Relaxed surfaces of Hf6N5 (C2/m)

Miller indices refer to the conventional cell with roughly a = 5.5 Å, b = 9.6 Å, c = 5.5 Å, beta = 109.5°. A slab's termination, or an adsorbate's site, needn't be the most stable one. Unless it was free, the lattice is the bulk crystal's, which may come from another functional.

A (10-1) slab (30 Hf and 25 N atoms), relaxed in r2SCAN:
55
Lattice="6.3838 0 0 0 9.5895 0 0 0 24.1338" pbc="T T F"
N 1.591 1.602 7.43
N 1.591 7.988 7.43
N 4.809 1.612 7.464
N 4.797 4.795 7.485
N 4.809 7.977 7.464
Hf 3.18 0 7.613
Hf 3.236 3.125 7.639
Hf 6.352 3.154 7.621
Hf 6.352 6.435 7.621
Hf 3.236 6.465 7.639
Hf 0.032 0 7.656
N 0.001 0 9.784
Hf 1.618 1.615 9.813
Hf 4.791 1.62 9.831
N 0.007 3.168 9.782
N 3.202 3.213 9.814
Hf 1.612 4.795 9.828
Hf 4.788 4.795 9.769
N 0.007 6.422 9.782
N 3.202 6.377 9.814
Hf 1.618 7.974 9.813
Hf 4.791 7.97 9.831
Hf 6.382 0 11.989
Hf 3.201 0 12.145
N 1.599 1.618 12.067
N 4.791 1.585 12.067
Hf 0.015 3.174 12.067
Hf 3.183 3.174 12.067
N 1.599 4.795 12.067
Hf 0.015 6.416 12.067
Hf 3.183 6.416 12.067
N 1.599 7.971 12.067
N 4.791 8.004 12.067
N 3.197 0 14.35
Hf 1.581 1.615 14.32
Hf 4.792 1.62 14.303
N 6.38 3.213 14.319
Hf 1.586 4.795 14.305
N 6.38 6.377 14.319
Hf 1.581 7.974 14.32
Hf 4.792 7.97 14.303
N 3.191 3.168 14.352
Hf 4.794 4.795 14.365
N 3.191 6.422 14.352
Hf 0.018 0 16.521
Hf 3.167 0 16.478
Hf 6.346 3.125 16.494
Hf 3.23 3.154 16.513
Hf 3.23 6.435 16.513
Hf 6.346 6.465 16.494
N 4.785 4.795 16.649
N 1.607 1.602 16.704
N 4.773 1.612 16.67
N 1.607 7.988 16.704
N 4.773 7.977 16.67

A (131) slab (30 Hf and 25 N atoms), relaxed in r2SCAN:
55
Lattice="7.1425 0 0 2.8658 8.5972 0 0 0 24.0999" pbc="T T F"
N 2.831 1.445 7.435
N 5.718 2.892 7.43
N 7.146 7.136 7.428
N 2.906 8.574 7.417
N 8.569 4.3 7.516
Hf 5.02 0.719 7.626
Hf 3.559 3.464 7.641
Hf 6.498 4.982 7.613
Hf 9.212 6.529 7.632
Hf 5.079 7.979 7.625
Hf 7.8 2.128 7.65
Hf 7.134 0 9.798
Hf 2.878 1.424 9.819
N 0.739 2.148 9.785
Hf 5.69 2.864 9.816
N 3.561 3.593 9.791
Hf 1.445 4.297 9.784
N 6.432 5.011 9.763
Hf 4.289 5.731 9.826
N 2.153 6.435 9.794
Hf 7.152 7.164 9.797
N 4.967 7.878 9.78
N 0 0 12.05
Hf 3.598 3.571 12.044
N 4.298 5.734 12.025
Hf 9.302 6.493 12.049
N 7.172 7.154 12.043
Hf 5.044 7.884 11.98
Hf 4.964 0.713 12.12
N 2.836 1.443 12.057
Hf 0.706 2.104 12.051
N 5.71 2.863 12.075
Hf 6.41 5.026 12.056
Hf 0.009 0 14.302
N 5.041 0.719 14.319
Hf 2.857 1.433 14.303
N 7.856 2.162 14.306
Hf 5.719 2.867 14.274
N 3.576 3.586 14.337
Hf 8.564 4.3 14.316
N 6.447 5.004 14.309
Hf 4.319 5.733 14.284
N 9.269 6.449 14.315
Hf 7.131 7.174 14.281
Hf 2.208 6.469 16.45
Hf 4.93 0.618 16.475
Hf 0.796 2.068 16.468
Hf 3.51 3.616 16.486
Hf 6.449 5.133 16.459
Hf 4.989 7.879 16.474
N 1.439 4.298 16.584
N 7.103 0.023 16.683
N 2.862 1.461 16.672
N 4.29 5.705 16.67
N 7.177 7.152 16.665

A (021) slab with CO added as an adsorbate (1 C, 18 Hf, 15 N and 1 O atoms), relaxed in RPBE with the first 22 atoms held:
35
Lattice="5.6067 0 0 0.9231 7.1616 0 0 0 25.0632" pbc="T T F"
Hf 2.628 2.438 6.405
N 1.723 0.537 6.535
Hf 1.878 5.702 6.947
N 0.951 3.537 7.072
Hf 5.56 1.466 7.406
N 5.645 6.523 7.689
Hf 4.768 4.451 7.953
N 3.702 2.437 8.299
Hf 2.898 0.313 8.541
N 2.798 5.442 8.887
Hf 1.888 3.427 9.208
Hf 0.918 6.419 9.85
N 5.589 4.389 10.075
Hf 4.613 2.324 10.394
N 3.749 0.248 10.676
Hf 3.707 5.388 10.912
N 2.803 3.281 11.282
Hf 1.9 1.174 11.651
N 1.858 6.314 11.888
Hf 0.994 4.239 12.169
N 5.625 2.174 12.488
Hf 4.689 0.143 12.713
Hf 3.742 3.109 13.319
N 2.833 1.096 13.722
Hf 2.711 6.238 14.006
N 1.952 4.13 14.317
Hf 0.986 2.076 14.81
N 6.469 7.152 14.845
Hf 5.675 5.11 15.101
N 4.689 3.099 15.382
Hf 3.705 0.848 15.741
N 3.897 5.988 15.962
Hf 3.051 3.976 16.239
C 1.941 2.035 16.624
O 3.008 2.106 17.499
